Relaxed structures from a DFT study of Cl at the coincidence interface of Cu(111) with Al-terminated α-Al2O3(0001)

They can include metastable forms and reference structures, such as a clean host or a free molecule. Learned potentials proposed many of the starting structures, and made any amorphous part.

A periodic cell (Al32ClCu94O48), relaxed in r2SCAN with the first 29 atoms held:
175
Lattice="8.8491 2.1896 0 -6.3208 6.5688 0 0 0 25.072" pbc="T T T"
O 0.329 1.472 20.946
O -5.209 5.547 20.946
O 1.09 8.306 20.946
O -2.054 2.278 20.986
O 4.766 2.576 20.965
O 2.378 3.343 20.965
O -0.176 3.919 20.971
O -2.837 4.761 20.971
O 4.236 5.027 20.965
O 1.584 5.838 20.986
O -0.777 6.645 20.971
O -3.319 7.209 20.986
Al 1.89 1.812 21.514
Al 6.335 2.918 21.514
Al -1.263 5.108 21.515
Al 3.155 6.215 21.514
Cu -2.489 2.88 23.58
Cu 0.013 2.957 23.582
Cu -3.765 5.079 23.582
Cu 1.279 5.161 23.58
Cu -2.58 7.284 23.58
Cu -0.038 7.289 23.582
Cu 2.517 2.939 23.73
Cu 5.046 2.898 23.73
Cu 3.817 5.109 23.73
Cu 1.235 0.764 23.788
Cu 7.571 2.875 23.788
Cu 2.574 7.307 23.788
Cu -1.263 5.108 23.91
Cu -1.218 2.227 0.631
Cu 5.103 4.38 0.644
Cu -3.744 6.556 0.633
Cu 1.266 6.578 0.639
Cu 0.03 0.009 0.717
Cu 1.279 2.217 0.676
Cu 3.804 2.196 0.65
Cu 6.343 2.175 0.676
Cu -2.531 4.352 0.679
Cu 0.08 4.383 0.665
Cu 2.563 4.405 0.651
Cu -1.249 6.624 0.669
Cu 3.848 6.586 0.672
Cu 0.057 1.484 2.717
Cu 2.578 1.471 2.695
Cu 5.103 1.486 2.717
Cu -1.204 3.673 2.694
Cu 1.333 3.669 2.717
Cu 3.851 3.669 2.699
Cu 6.386 3.663 2.689
Cu 5.105 5.844 2.723
Cu -4.994 5.855 2.715
Cu -2.47 5.85 2.7
Cu 0.048 5.856 2.697
Cu 2.581 5.865 2.695
Cu 1.315 8.041 2.721
Cu -2.443 2.939 4.746
Cu 1.346 0.76 4.764
Cu 0.074 2.951 4.753
Cu 2.611 2.951 4.757
Cu 5.136 2.95 4.755
Cu 7.671 2.953 4.763
Cu -3.712 5.138 4.758
Cu -1.185 5.138 4.758
Cu 1.344 5.143 4.754
Cu 3.868 5.136 4.765
Cu -2.455 7.327 4.755
Cu 0.08 7.325 4.751
Cu 2.611 7.328 4.766
Cu 0.113 0.042 6.817
Cu -1.161 2.226 6.839
Cu 1.36 2.233 6.793
Cu 3.88 2.23 6.809
Cu 6.436 2.228 6.784
Cu -2.427 4.405 6.783
Cu 0.099 4.41 6.803
Cu 2.63 4.431 6.818
Cu 5.167 4.4 6.805
Cu -3.688 6.606 6.821
Cu -1.155 6.609 6.791
Cu 1.374 6.607 6.818
Cu 3.894 6.607 6.819
Cu 5.174 1.525 8.796
Cu 1.394 3.712 8.834
Cu 5.194 5.838 8.811
Cu -2.372 5.883 8.813
Cu 0.131 5.86 8.842
Cu 1.425 8.102 8.842
Cu 0.142 1.506 8.88
Cu 2.637 1.504 8.883
Cu -1.166 3.699 8.876
Cu 3.916 3.697 8.857
Cu 6.469 3.668 8.911
Cu -4.93 5.89 8.882
Cu 2.66 5.912 8.922
Cu -3.62 5.055 10.728
Cu 0.198 7.406 10.724
Cu 0.202 3.003 10.837
Cu 5.196 3.039 10.918
Cu 2.624 3.057 10.87
Cu -1.068 5.099 10.94
Cu 1.371 0.77 10.976
Cu -2.378 2.965 11.047
Cu 1.426 5.177 11.044
Cu 3.968 5.193 10.953
Cu 7.75 2.982 11.052
Cu 2.698 7.398 11.142
Cl -2.048 7.375 11.733
Cu -0.791 2.48 12.848
Cu 3.79 3.752 12.836
Cu -4.226 5.782 12.794
Cu 0.919 6.77 12.82
Al 1.241 4.349 13.647
Al 5.669 5.468 13.648
Al 8.792 2.192 13.664
Al -1.908 7.624 13.934
O 3.318 2.293 14.34
O 0.735 2.843 14.314
O -4.255 4.439 14.343
O 0.181 5.545 14.337
O -0.309 7.992 14.35
O -1.094 1.174 14.379
O -1.638 3.598 14.368
O 5.174 3.958 14.351
O 2.776 4.702 14.374
O -2.434 6.087 14.39
O -4.809 6.891 14.362
O 2.035 7.257 14.411
Al 1.859 1.824 15.296
Al 6.297 2.916 15.315
Al -1.278 5.086 15.311
Al 3.147 6.188 15.322
Al -0.655 2.547 15.639
Al 3.764 3.649 15.637
Al -3.805 5.818 15.636
Al 0.626 6.928 15.642
O 2.869 0.8 16.538
O 0.504 1.48 16.549
O 4.919 2.566 16.541
O -0.884 6.465 16.547
O 7.286 1.894 16.567
O 2.265 3.179 16.551
O -0.292 4.079 16.551
O 6.694 4.272 16.56
O -2.652 4.754 16.57
O 4.129 5.171 16.56
O 1.77 5.856 16.565
O 3.547 7.553 16.562
Al 1.251 4.374 17.473
Al 5.676 5.465 17.477
Al -1.91 7.655 17.475
Al 2.519 8.751 17.464
Al 1.888 1.823 17.908
Al 6.316 2.913 17.918
Al -1.277 5.1 17.916
Al 3.153 6.198 17.921
O -0.98 1.036 18.764
O 3.442 2.126 18.768
O 0.846 3.014 18.764
O -1.782 3.604 18.775
O 5.273 4.104 18.772
O -4.141 4.315 18.77
O 2.642 4.699 18.773
O 0.279 5.41 18.771
O -2.311 6.299 18.771
O -4.936 6.891 18.758
O 2.111 7.39 18.766
O -0.519 7.982 18.763
Al -0.637 2.552 19.806
Al 3.79 3.647 19.814
Al -3.793 5.839 19.805
Al 0.631 6.928 19.805
Al 4.43 1.099 20.044
Al 8.849 2.189 20.028
Al 1.264 4.369 20.043
Al 5.68 5.475 20.045

A periodic cell (Al32ClCu94O48), relaxed in r2SCAN with the first 29 atoms held:
175
Lattice="8.8491 2.1896 0 -6.3208 6.5688 0 0 0 25.072" pbc="T T T"
O 0.329 1.472 20.946
O -5.209 5.547 20.946
O 1.09 8.306 20.946
O -2.054 2.278 20.986
O 4.766 2.576 20.965
O 2.378 3.343 20.965
O -0.176 3.919 20.971
O -2.837 4.761 20.971
O 4.236 5.027 20.965
O 1.584 5.838 20.986
O -0.777 6.645 20.971
O -3.319 7.209 20.986
Al 1.89 1.812 21.514
Al 6.335 2.918 21.514
Al -1.263 5.108 21.515
Al 3.155 6.215 21.514
Cu -2.489 2.88 23.58
Cu 0.013 2.957 23.582
Cu -3.765 5.079 23.582
Cu 1.279 5.161 23.58
Cu -2.58 7.284 23.58
Cu -0.038 7.289 23.582
Cu 2.517 2.939 23.73
Cu 5.046 2.898 23.73
Cu 3.817 5.109 23.73
Cu 1.235 0.764 23.788
Cu 7.571 2.875 23.788
Cu 2.574 7.307 23.788
Cu -1.263 5.108 23.91
Cu -1.281 2.219 0.631
Cu 3.747 2.183 0.646
Cu 2.498 4.399 0.64
Cu 5.038 4.37 0.646
Cu -3.806 6.545 0.635
Cu 1.203 6.57 0.628
Cu 1.216 2.212 0.668
Cu 6.283 2.168 0.669
Cu 8.82 2.193 0.716
Cu -2.588 4.345 0.666
Cu 0.018 4.373 0.679
Cu -1.313 6.617 0.669
Cu 3.786 6.577 0.673
Cu -0.062 1.469 2.713
Cu 2.461 1.453 2.69
Cu 4.986 1.471 2.716
Cu -1.322 3.657 2.699
Cu 1.217 3.65 2.717
Cu 3.728 3.65 2.686
Cu 6.267 3.651 2.684
Cu -5.112 5.836 2.714
Cu -2.586 5.836 2.697
Cu -0.071 5.842 2.698
Cu 2.461 5.849 2.683
Cu 4.989 5.831 2.71
Cu 1.193 8.028 2.709
Cu -2.623 2.928 4.744
Cu 4.96 2.933 4.741
Cu 7.488 2.931 4.749
Cu -3.881 5.116 4.75
Cu 1.17 5.12 4.744
Cu 3.694 5.109 4.739
Cu 2.428 7.304 4.746
Cu 1.173 0.733 4.76
Cu -0.093 2.928 4.753
Cu 2.44 2.922 4.752
Cu -1.357 5.115 4.765
Cu -2.624 7.301 4.756
Cu -0.096 7.301 4.755
Cu -1.398 2.209 6.796
Cu 1.148 2.192 6.796
Cu 3.663 2.196 6.797
Cu 6.184 2.203 6.786
Cu 8.711 2.196 6.784
Cu -2.66 4.395 6.806
Cu -0.118 4.384 6.804
Cu 2.407 4.391 6.795
Cu 4.93 4.38 6.799
Cu -3.909 6.578 6.821
Cu -1.381 6.574 6.818
Cu 1.134 6.571 6.817
Cu 3.665 6.569 6.762
Cu -0.148 1.473 8.801
Cu 4.881 1.477 8.832
Cu 3.638 3.647 8.843
Cu -1.458 3.682 8.842
Cu 1.151 3.656 8.823
Cu -5.236 5.838 8.787
Cu 4.886 5.819 8.821
Cu 1.087 8.063 8.832
Cu 2.363 1.456 8.911
Cu 6.167 3.677 8.872
Cu -0.15 5.806 8.889
Cu 2.381 5.841 8.854
Cu -2.663 5.874 8.89
Cu -0.142 3.042 10.714
Cu -4.009 5.056 10.729
Cu -0.23 7.333 10.813
Cu 4.887 2.915 10.892
Cu 2.377 2.983 10.922
Cu 7.355 3.028 10.903
Cu 3.631 5.115 10.93
Cu 2.25 7.209 10.86
Cu -2.651 7.323 11.031
Cu -2.728 2.97 11.095
Cu -1.476 5.13 11.097
Cu 1.083 5.088 11.059
Cl 0.655 0.382 11.804
Cu -0.948 2.607 12.797
Cu 3.748 3.632 12.834
Cu -3.283 5.685 12.799
Cu 0.737 6.766 12.825
Al 1.267 4.338 13.649
Al 4.455 1.102 13.655
Al 5.684 5.443 13.695
Al -6.241 6.585 13.934
O -1.082 1.191 14.343
O 0.767 2.825 14.305
O -4.202 4.481 14.313
O 2.823 4.694 14.343
O 2.063 7.215 14.34
O -0.295 7.976 14.302
O 3.385 2.268 14.355
O -1.629 3.614 14.427
O 5.194 3.936 14.354
O 0.229 5.519 14.387
O -2.32 6.182 14.429
O -4.672 6.895 14.448
Al 1.92 1.841 15.316
Al 6.32 2.896 15.297
Al -1.234 5.099 15.346
Al 3.195 6.184 15.293
Al -0.626 2.553 15.636
Al 3.808 3.639 15.635
Al 0.649 6.911 15.631
Al -3.759 5.853 15.66
O 0.527 1.483 16.549
O 7.327 1.887 16.527
O 4.96 2.564 16.548
O 2.302 3.19 16.55
O 4.166 5.176 16.54
O 3.568 7.557 16.545
O 2.9 0.815 16.592
O -0.266 4.074 16.572
O 6.72 4.266 16.558
O -2.625 4.772 16.579
O 1.809 5.854 16.551
O -0.842 6.465 16.575
Al -3.147 3.278 17.473
Al 1.278 4.377 17.474
Al -6.308 6.564 17.467
Al -1.877 7.659 17.482
Al 1.913 1.821 17.919
Al 6.329 2.92 17.909
Al -1.254 5.105 17.933
Al 3.17 6.2 17.908
O -0.968 1.035 18.759
O 3.462 2.133 18.779
O 0.863 3.013 18.766
O -1.77 3.606 18.778
O 5.285 4.109 18.77
O -4.128 4.319 18.763
O 2.658 4.704 18.769
O 0.301 5.411 18.777
O -2.293 6.3 18.784
O -4.927 6.891 18.764
O 2.123 7.391 18.758
O -0.499 7.989 18.765
Al -0.63 2.552 19.805
Al 3.797 3.649 19.815
Al -3.787 5.839 19.806
Al 0.638 6.93 19.806
Al 4.434 1.1 20.047
Al 1.269 4.369 20.044
Al 5.683 5.476 20.044
Al -6.318 6.567 20.028

A periodic cell (Al32ClCu94O48), relaxed in r2SCAN with the first 29 atoms held:
175
Lattice="8.8491 2.1896 0 -6.3208 6.5688 0 0 0 25.072" pbc="T T T"
O 0.329 1.472 20.946
O -5.209 5.547 20.946
O 1.09 8.306 20.946
O -2.054 2.278 20.986
O 4.766 2.576 20.965
O 2.378 3.343 20.965
O -0.176 3.919 20.971
O -2.837 4.761 20.971
O 4.236 5.027 20.965
O 1.584 5.838 20.986
O -0.777 6.645 20.971
O -3.319 7.209 20.986
Al 1.89 1.812 21.514
Al 6.335 2.918 21.514
Al -1.263 5.108 21.515
Al 3.155 6.215 21.514
Cu -2.489 2.88 23.58
Cu 0.013 2.957 23.582
Cu -3.765 5.079 23.582
Cu 1.279 5.161 23.58
Cu -2.58 7.284 23.58
Cu -0.038 7.289 23.582
Cu 2.517 2.939 23.73
Cu 5.046 2.898 23.73
Cu 3.817 5.109 23.73
Cu 1.235 0.764 23.788
Cu 7.571 2.875 23.788
Cu 2.574 7.307 23.788
Cu -1.263 5.108 23.91
Cu -1.288 2.214 0.635
Cu 3.74 2.182 0.647
Cu 2.495 4.396 0.643
Cu -3.812 6.541 0.635
Cu 1.198 6.566 0.629
Cu 1.208 2.206 0.671
Cu 6.281 2.164 0.672
Cu 8.816 2.188 0.718
Cu -2.594 4.339 0.663
Cu 0.013 4.367 0.677
Cu 5.033 4.363 0.652
Cu -1.32 6.614 0.669
Cu 3.78 6.572 0.677
Cu 2.448 1.446 2.69
Cu -0.075 1.459 2.721
Cu 4.975 1.466 2.714
Cu -1.332 3.647 2.696
Cu 1.206 3.643 2.716
Cu 3.718 3.642 2.698
Cu 6.257 3.64 2.695
Cu -5.122 5.831 2.723
Cu -2.598 5.826 2.692
Cu -0.079 5.835 2.695
Cu 2.454 5.84 2.689
Cu 4.98 5.82 2.714
Cu 1.185 8.019 2.716
Cu -2.628 2.912 4.749
Cu 1.155 5.111 4.744
Cu -2.646 7.289 4.745
Cu 1.154 0.723 4.771
Cu -0.108 2.915 4.756
Cu 2.417 2.912 4.758
Cu 4.946 2.916 4.758
Cu 7.474 2.914 4.771
Cu -3.895 5.103 4.752
Cu -1.376 5.105 4.751
Cu 3.685 5.102 4.754
Cu -0.112 7.293 4.751
Cu 2.417 7.292 4.757
Cu -1.404 2.18 6.826
Cu 1.116 2.174 6.819
Cu 3.631 2.176 6.796
Cu 6.174 2.176 6.814
Cu 8.696 2.17 6.822
Cu -2.677 4.377 6.8
Cu -0.151 4.374 6.779
Cu 2.389 4.383 6.793
Cu 4.931 4.362 6.8
Cu -3.941 6.563 6.82
Cu -1.417 6.565 6.791
Cu 1.113 6.564 6.812
Cu 3.653 6.569 6.794
Cu 4.837 1.451 8.825
Cu 3.615 3.628 8.814
Cu -1.482 3.665 8.847
Cu 1.1 3.662 8.8
Cu -0.217 5.814 8.827
Cu 2.365 5.849 8.847
Cu 4.893 5.796 8.828
Cu -0.153 1.414 8.879
Cu 2.334 1.461 8.928
Cu 6.182 3.631 8.893
Cu -5.24 5.832 8.871
Cu -2.708 5.845 8.864
Cu 1.075 8.021 8.889
Cu -0.251 2.946 10.722
Cu 4.893 2.848 10.82
Cu -3.994 5.007 10.804
Cu 3.624 5.096 10.823
Cu -0.307 7.312 10.841
Cu 0.972 5.272 10.854
Cu -1.537 5.072 11.017
Cu -2.722 7.265 10.997
Cu 2.341 7.3 10.986
Cu 1.064 0.622 11.068
Cu 7.44 2.874 11.061
Cu 6.076 5.032 11.135
Cl 1.838 3.383 11.856
Cu -0.974 2.353 12.819
Cu 4.1 3.805 12.79
Cu -3.771 6.056 12.832
Cu 0.8 6.88 12.82
Al 4.457 1.118 13.642
Al -6.296 6.568 13.647
Al -3.15 3.326 13.698
Al 1.311 4.311 13.886
O 3.39 2.292 14.337
O -4.211 4.513 14.329
O 2.892 4.735 14.349
O 0.223 5.553 14.324
O -2.354 6.173 14.346
O -0.308 7.995 14.324
O -1.041 1.148 14.393
O 0.755 2.817 14.429
O -1.581 3.616 14.355
O 5.249 3.998 14.425
O -4.757 6.911 14.372
O 2.067 7.251 14.358
Al 1.933 1.821 15.321
Al 6.34 2.901 15.323
Al -1.248 5.113 15.296
Al 3.198 6.22 15.309
Al 3.825 3.652 15.636
Al -3.769 5.846 15.633
Al 0.651 6.938 15.626
Al -0.609 2.54 15.66
O -2.622 4.768 16.544
O 1.801 5.857 16.538
O -0.851 6.471 16.542
O 2.902 0.802 16.557
O 0.546 1.477 16.582
O 7.319 1.888 16.558
O 4.964 2.573 16.56
O 2.316 3.194 16.553
O -0.264 4.093 16.554
O 6.737 4.274 16.574
O 4.163 5.189 16.561
O 3.575 7.567 16.554
Al -3.142 3.284 17.473
Al 1.281 4.38 17.474
Al -6.306 6.563 17.471
Al -1.878 7.66 17.471
Al 1.905 1.821 17.92
Al 6.33 2.919 17.921
Al -1.25 5.108 17.91
Al 3.178 6.2 17.913
O -0.967 1.035 18.769
O 3.459 2.129 18.772
O 0.862 3.019 18.766
O -1.767 3.613 18.772
O 5.287 4.112 18.775
O -4.121 4.322 18.765
O 2.657 4.706 18.771
O 0.3 5.415 18.77
O -2.293 6.3 18.768
O -4.921 6.891 18.77
O 2.127 7.388 18.761
O -0.502 7.985 18.766
Al -0.631 2.554 19.805
Al 3.797 3.648 19.814
Al -3.785 5.84 19.805
Al 0.639 6.93 19.805
Al 4.435 1.099 20.043
Al 1.268 4.37 20.044
Al 5.683 5.476 20.043
Al -6.317 6.567 20.03

A periodic cell (Al32ClCu94O48), relaxed in r2SCAN with the first 29 atoms held:
175
Lattice="8.8491 2.1896 0 -6.3208 6.5688 0 0 0 25.072" pbc="T T T"
O 0.329 1.472 20.946
O -5.209 5.547 20.946
O 1.09 8.306 20.946
O -2.054 2.278 20.986
O 4.766 2.576 20.965
O 2.378 3.343 20.965
O -0.176 3.919 20.971
O -2.837 4.761 20.971
O 4.236 5.027 20.965
O 1.584 5.838 20.986
O -0.777 6.645 20.971
O -3.319 7.209 20.986
Al 1.89 1.812 21.514
Al 6.335 2.918 21.514
Al -1.263 5.108 21.515
Al 3.155 6.215 21.514
Cu -2.489 2.88 23.58
Cu 0.013 2.957 23.582
Cu -3.765 5.079 23.582
Cu 1.279 5.161 23.58
Cu -2.58 7.284 23.58
Cu -0.038 7.289 23.582
Cu 2.517 2.939 23.73
Cu 5.046 2.898 23.73
Cu 3.817 5.109 23.73
Cu 1.235 0.764 23.788
Cu 7.571 2.875 23.788
Cu 2.574 7.307 23.788
Cu -1.263 5.108 23.91
Cu -1.248 2.227 0.635
Cu 2.532 4.407 0.649
Cu 5.072 4.377 0.649
Cu -3.773 6.556 0.633
Cu 1.237 6.58 0.634
Cu 0.001 0.012 0.719
Cu 1.246 2.219 0.673
Cu 3.777 2.194 0.651
Cu 6.315 2.178 0.675
Cu -2.558 4.35 0.672
Cu 0.05 4.384 0.674
Cu -1.279 6.626 0.667
Cu 3.82 6.587 0.675
Cu -0.001 1.484 2.727
Cu 2.518 1.472 2.692
Cu 5.049 1.49 2.716
Cu -1.26 3.673 2.702
Cu 1.275 3.668 2.719
Cu 3.791 3.667 2.701
Cu 6.332 3.666 2.695
Cu -2.523 5.849 2.692
Cu 5.052 5.843 2.718
Cu -5.048 5.858 2.719
Cu -0.005 5.859 2.697
Cu 2.526 5.867 2.693
Cu 1.259 8.047 2.72
Cu -3.787 5.139 4.748
Cu -2.54 7.328 4.738
Cu 1.261 0.761 4.778
Cu -2.523 2.944 4.759
Cu 2.521 2.948 4.762
Cu -0.005 2.953 4.765
Cu 5.055 2.952 4.756
Cu 7.583 2.954 4.778
Cu -1.263 5.142 4.757
Cu 1.262 5.146 4.752
Cu 3.79 5.137 4.757
Cu -0.002 7.331 4.75
Cu 2.528 7.335 4.761
Cu -0.008 0.043 6.837
Cu 1.247 2.227 6.827
Cu 3.772 2.227 6.795
Cu 6.316 2.225 6.811
Cu -2.526 4.418 6.794
Cu -0.009 4.417 6.806
Cu 2.529 4.429 6.8
Cu 5.064 4.405 6.811
Cu -3.794 6.608 6.816
Cu -1.275 6.622 6.78
Cu 1.263 6.615 6.809
Cu 3.8 6.619 6.79
Cu -1.262 2.229 6.85
Cu 5.008 1.527 8.823
Cu 1.259 3.717 8.836
Cu 3.788 3.706 8.836
Cu -2.515 5.901 8.839
Cu -0.034 5.877 8.808
Cu 2.57 5.921 8.847
Cu 5.07 5.862 8.816
Cu 0.007 1.518 8.945
Cu 2.497 1.498 8.884
Cu -1.276 3.69 8.9
Cu 6.346 3.672 8.899
Cu -5.072 5.896 8.867
Cu 1.265 8.068 8.88
Cu 2.608 2.966 10.845
Cu -3.773 5.081 10.777
Cu 1.309 5.441 10.816
Cu -0.137 7.386 10.786
Cu 5.063 2.959 10.923
Cu -1.341 5.205 10.923
Cu 3.799 5.172 10.924
Cu 1.27 0.72 11.001
Cu -2.605 2.942 10.963
Cu 7.569 2.89 10.976
Cu -2.565 7.363 11.067
Cu 2.583 7.428 11.095
Cl 0.589 3.584 11.866
Cu -1.129 2.302 12.726
Cu 3.841 3.653 12.827
Cu -3.816 6.086 12.826
Cu 0.837 6.946 12.808
Al -6.306 6.564 13.645
Al 4.434 1.109 13.653
Al 5.657 5.494 13.662
Al 1.225 4.318 13.922
O -1.062 1.157 14.349
O -1.615 3.611 14.328
O -4.244 4.497 14.307
O 2.831 4.715 14.323
O 0.174 5.585 14.332
O -2.39 6.169 14.348
O -0.328 8.001 14.313
O 3.36 2.277 14.357
O 5.195 3.979 14.374
O -4.782 6.907 14.39
O 2.046 7.256 14.374
O 0.766 2.816 14.497
Al 6.316 2.911 15.296
Al -1.284 5.105 15.292
Al 3.173 6.207 15.297
Al 1.912 1.808 15.354
Al -0.625 2.537 15.645
Al 3.803 3.642 15.641
Al -3.795 5.835 15.628
Al 0.622 6.938 15.627
O 7.302 1.893 16.546
O 6.715 4.274 16.55
O -2.645 4.761 16.539
O 4.145 5.182 16.544
O 1.78 5.847 16.53
O -0.876 6.468 16.545
O 2.884 0.79 16.567
O 0.522 1.471 16.596
O 4.949 2.569 16.551
O 2.312 3.185 16.58
O -0.288 4.091 16.552
O 3.555 7.555 16.553
Al 1.264 4.374 17.475
Al 5.692 5.469 17.465
Al -1.893 7.658 17.473
Al 2.527 8.746 17.47
Al 1.893 1.818 17.932
Al 6.321 2.916 17.91
Al -1.262 5.107 17.907
Al 3.165 6.197 17.908
O -0.979 1.032 18.768
O 3.452 2.125 18.777
O 0.852 3.018 18.771
O -1.776 3.609 18.766
O 5.279 4.109 18.766
O -4.131 4.318 18.76
O 2.649 4.706 18.771
O 0.29 5.413 18.769
O -2.301 6.296 18.771
O -4.931 6.885 18.773
O 2.116 7.386 18.757
O -0.51 7.984 18.762
Al -0.636 2.552 19.805
Al 3.793 3.648 19.813
Al -3.788 5.838 19.805
Al 0.634 6.929 19.804
Al 4.433 1.099 20.043
Al 1.266 4.37 20.044
Al 5.681 5.476 20.04
Al -6.32 6.567 20.029

A periodic cell (Al32ClCu94O48), relaxed in r2SCAN with the first 29 atoms held:
175
Lattice="8.8491 2.1896 0 -6.3208 6.5688 0 0 0 25.072" pbc="T T T"
O 0.329 1.472 20.946
O -5.209 5.547 20.946
O 1.09 8.306 20.946
O -2.054 2.278 20.986
O 4.766 2.576 20.965
O 2.378 3.343 20.965
O -0.176 3.919 20.971
O -2.837 4.761 20.971
O 4.236 5.027 20.965
O 1.584 5.838 20.986
O -0.777 6.645 20.971
O -3.319 7.209 20.986
Al 1.89 1.812 21.514
Al 6.335 2.918 21.514
Al -1.263 5.108 21.515
Al 3.155 6.215 21.514
Cu -2.489 2.88 23.58
Cu 0.013 2.957 23.582
Cu -3.765 5.079 23.582
Cu 1.279 5.161 23.58
Cu -2.58 7.284 23.58
Cu -0.038 7.289 23.582
Cu 2.517 2.939 23.73
Cu 5.046 2.898 23.73
Cu 3.817 5.109 23.73
Cu 1.235 0.764 23.788
Cu 7.571 2.875 23.788
Cu 2.574 7.307 23.788
Cu -1.263 5.108 23.91
Cu -1.246 2.212 0.64
Cu -3.77 6.539 0.639
Cu 1.24 6.561 0.64
Cu 1.254 2.203 0.682
Cu 3.78 2.179 0.656
Cu 6.319 2.162 0.68
Cu -2.554 4.337 0.677
Cu 0.054 4.367 0.675
Cu 2.538 4.391 0.658
Cu 5.076 4.363 0.656
Cu -6.315 6.564 0.723
Cu -1.277 6.61 0.677
Cu 3.821 6.57 0.682
Cu 2.53 1.442 2.707
Cu 0.005 1.456 2.73
Cu 5.057 1.459 2.731
Cu -1.254 3.644 2.708
Cu 1.282 3.641 2.731
Cu 3.799 3.639 2.714
Cu 6.336 3.637 2.708
Cu -5.043 5.827 2.729
Cu -2.519 5.822 2.708
Cu -0.001 5.828 2.709
Cu 2.532 5.836 2.71
Cu 5.058 5.817 2.731
Cu 1.266 8.012 2.727
Cu 1.268 0.72 4.782
Cu -2.516 2.903 4.769
Cu 0.003 2.908 4.773
Cu 2.538 2.909 4.778
Cu 5.064 2.908 4.779
Cu 7.595 2.901 4.78
Cu -3.782 5.1 4.773
Cu -1.257 5.097 4.775
Cu 1.272 5.103 4.773
Cu 3.8 5.095 4.781
Cu -2.526 7.285 4.769
Cu 0.01 7.282 4.772
Cu 2.541 7.29 4.783
Cu -1.26 2.156 6.832
Cu 1.27 2.177 6.836
Cu 3.785 2.174 6.834
Cu 6.331 2.168 6.833
Cu 5.071 4.347 6.837
Cu -2.526 4.36 6.816
Cu 0.009 4.353 6.816
Cu 2.545 4.376 6.84
Cu -3.795 6.563 6.831
Cu -1.251 6.559 6.814
Cu 1.29 6.557 6.833
Cu 3.804 6.555 6.839
Cu 2.539 8.743 6.858
Cu -1.28 3.62 8.838
Cu -2.509 5.838 8.823
Cu 0.029 5.795 8.827
Cu 0.007 1.432 8.909
Cu 2.515 1.437 8.937
Cu 5.033 1.446 8.863
Cu 3.801 3.628 8.885
Cu 6.344 3.603 8.939
Cu 1.294 3.657 8.872
Cu -5.048 5.827 8.915
Cu 2.551 5.841 8.942
Cu 5.081 5.782 8.869
Cu 1.292 8.013 8.909
Cu 0.054 2.947 10.802
Cu -3.752 5.016 10.803
Cu -0.031 7.3 10.787
Cu 5.043 2.845 10.971
Cu 2.502 2.941 10.976
Cu 3.867 5.096 10.975
Cu 1.232 0.725 11.072
Cu -2.523 2.803 11.065
Cu 7.611 2.854 11.095
Cu 1.364 5.117 11.074
Cu -2.6 7.345 11.085
Cu 2.588 7.311 11.089
Cl -1.303 5.262 11.564
Cu -0.795 2.351 12.837
Cu -3.946 6.044 12.839
Cu 0.916 6.91 12.832
Cu 3.797 3.629 12.867
Al 4.427 1.119 13.686
Al 8.845 2.192 13.67
Al 1.28 4.354 13.664
Al 5.659 5.465 13.658
O 0.754 2.845 14.31
O -1.622 3.606 14.32
O -4.236 4.486 14.305
O 0.218 5.553 14.325
O -2.397 6.168 14.332
O -0.316 7.99 14.303
O -1.065 1.156 14.406
O 3.355 2.279 14.376
O 5.194 3.958 14.367
O 2.821 4.708 14.365
O -4.795 6.912 14.411
O 2.061 7.265 14.414
Al 1.881 1.843 15.316
Al 6.308 2.9 15.311
Al -1.265 5.109 15.262
Al 3.18 6.201 15.311
Al -0.645 2.554 15.63
Al 3.79 3.649 15.648
Al -3.788 5.848 15.632
Al 0.638 6.923 15.629
O -0.283 4.091 16.531
O -2.638 4.765 16.531
O -0.875 6.469 16.53
O 2.876 0.809 16.558
O 0.514 1.496 16.561
O 7.293 1.888 16.559
O 4.941 2.572 16.552
O 2.284 3.192 16.555
O 6.707 4.277 16.554
O 4.149 5.182 16.552
O 1.789 5.859 16.556
O 3.566 7.561 16.561
Al -3.157 3.286 17.466
Al 1.259 4.381 17.467
Al -1.897 7.658 17.467
Al 2.527 8.757 17.458
Al 1.896 1.825 17.916
Al 6.319 2.918 17.913
Al -1.265 5.108 17.894
Al 3.161 6.202 17.914
O -0.977 1.038 18.763
O 3.45 2.13 18.772
O 0.851 3.02 18.763
O -1.775 3.613 18.764
O 5.279 4.111 18.771
O -4.131 4.321 18.763
O 2.649 4.705 18.771
O 0.286 5.413 18.764
O -2.303 6.298 18.764
O -4.933 6.894 18.763
O 2.117 7.392 18.763
O -0.513 7.984 18.763
Al -0.635 2.554 19.801
Al 3.793 3.649 19.812
Al -3.79 5.841 19.801
Al 0.634 6.929 19.801
Al 4.432 1.099 20.04
Al 1.266 4.37 20.04
Al 5.682 5.476 20.04
Al -6.32 6.568 20.026
